Relaxed structures: Cu(111) on CaO(001) (rock salt structure)

The metal film is strained to fit the substrate, and the learned potential PET-MAD placed it. DFT then relaxed the substrate's upper half and the film's two nearest planes, with the rest of the film rigid.

The substrate's slab alone (28 Ca and 28 O atoms), relaxed in r2SCAN+rVV10:
56
Lattice="3.3798 6.7596 0 -10.1394 3.3798 0 0 0 27.1903" pbc="T T F"
O 0 -0.001 5.522
Ca -5.07 1.689 5.5
Ca -1.69 1.689 5.5
O -6.76 3.379 5.522
O -3.38 3.379 5.522
O 0 3.379 5.522
Ca -8.45 5.069 5.5
Ca -5.07 5.069 5.5
Ca -1.69 5.069 5.5
Ca 1.69 5.069 5.5
O -6.76 6.759 5.522
O -3.38 6.759 5.522
O 0 6.759 5.522
Ca -5.07 8.449 5.5
Ca 0 0 7.859
O -5.07 1.69 7.859
O -1.69 1.69 7.859
Ca -6.76 3.38 7.859
Ca -3.38 3.38 7.859
Ca 0 3.38 7.859
O -8.449 5.07 7.859
O -5.07 5.07 7.859
O -1.69 5.07 7.859
O 1.69 5.07 7.859
Ca -6.76 6.76 7.859
Ca -3.38 6.76 7.859
Ca 0 6.76 7.859
O -5.07 8.45 7.859
O 0 0 10.268
Ca -5.07 1.69 10.257
Ca -1.69 1.69 10.257
O -6.76 3.38 10.268
O -3.38 3.38 10.268
O 0 3.38 10.268
Ca -8.45 5.069 10.257
Ca -5.07 5.069 10.257
Ca -1.69 5.069 10.257
Ca 1.69 5.069 10.257
O -6.76 6.759 10.268
O -3.38 6.759 10.268
O 0 6.759 10.268
Ca -5.07 8.449 10.257
Ca 0 0 12.62
O -5.07 1.69 12.596
O -1.69 1.69 12.596
Ca -6.76 3.38 12.62
Ca -3.38 3.38 12.62
Ca 0 3.38 12.62
O -8.449 5.069 12.596
O -5.07 5.069 12.596
O -1.69 5.069 12.596
O 1.69 5.069 12.596
Ca -6.76 6.759 12.62
Ca -3.38 6.759 12.62
Ca 0 6.759 12.62
O -5.07 8.449 12.596

The strained film alone (60 Cu atoms), relaxed in r2SCAN+rVV10:
60
Lattice="3.3798 6.7596 0 -10.1394 3.3798 0 0 0 27.1903" pbc="T T F"
Cu -0.168 1.076 14.869
Cu -6.477 2.654 14.869
Cu -3.999 2.879 14.869
Cu -1.52 3.104 14.869
Cu 0.958 3.33 14.869
Cu -7.829 4.681 14.869
Cu -5.351 4.907 14.869
Cu -2.872 5.132 14.869
Cu -0.394 5.357 14.869
Cu 2.085 5.583 14.869
Cu -6.703 6.935 14.869
Cu -4.224 7.16 14.869
Cu -1.746 7.385 14.869
Cu 0.733 7.611 14.869
Cu -5.576 9.188 14.869
Cu -5.173 2.058 16.936
Cu -2.694 2.283 16.936
Cu -0.216 2.509 16.936
Cu -9.003 3.861 16.936
Cu -6.524 4.086 16.936
Cu -4.046 4.311 16.936
Cu -1.567 4.536 16.936
Cu 0.911 4.762 16.936
Cu -7.876 6.114 16.936
Cu -5.398 6.339 16.936
Cu -2.919 6.564 16.936
Cu -0.441 6.79 16.936
Cu 2.038 7.015 16.936
Cu -6.75 8.367 16.936
Cu -4.271 8.592 16.936
Cu -3.87 1.462 19.008
Cu -1.391 1.687 19.008
Cu -7.7 3.264 19.008
Cu -5.222 3.49 19.008
Cu -2.743 3.715 19.008
Cu -0.265 3.94 19.008
Cu -9.052 5.292 19.008
Cu -6.574 5.517 19.008
Cu -4.095 5.743 19.008
Cu -1.617 5.968 19.008
Cu 0.862 6.193 19.008
Cu -7.926 7.545 19.008
Cu -5.447 7.771 19.008
Cu -2.968 7.996 19.008
Cu -6.799 9.799 19.008
Cu -0.114 1.086 21.064
Cu -6.423 2.663 21.064
Cu -3.945 2.889 21.064
Cu -1.466 3.114 21.064
Cu 1.012 3.339 21.064
Cu -7.775 4.691 21.064
Cu -5.297 4.917 21.064
Cu -2.818 5.142 21.064
Cu -0.34 5.367 21.064
Cu 2.139 5.593 21.064
Cu -6.649 6.944 21.064
Cu -4.17 7.17 21.064
Cu -1.692 7.395 21.064
Cu 0.787 7.62 21.064
Cu -5.522 9.198 21.064
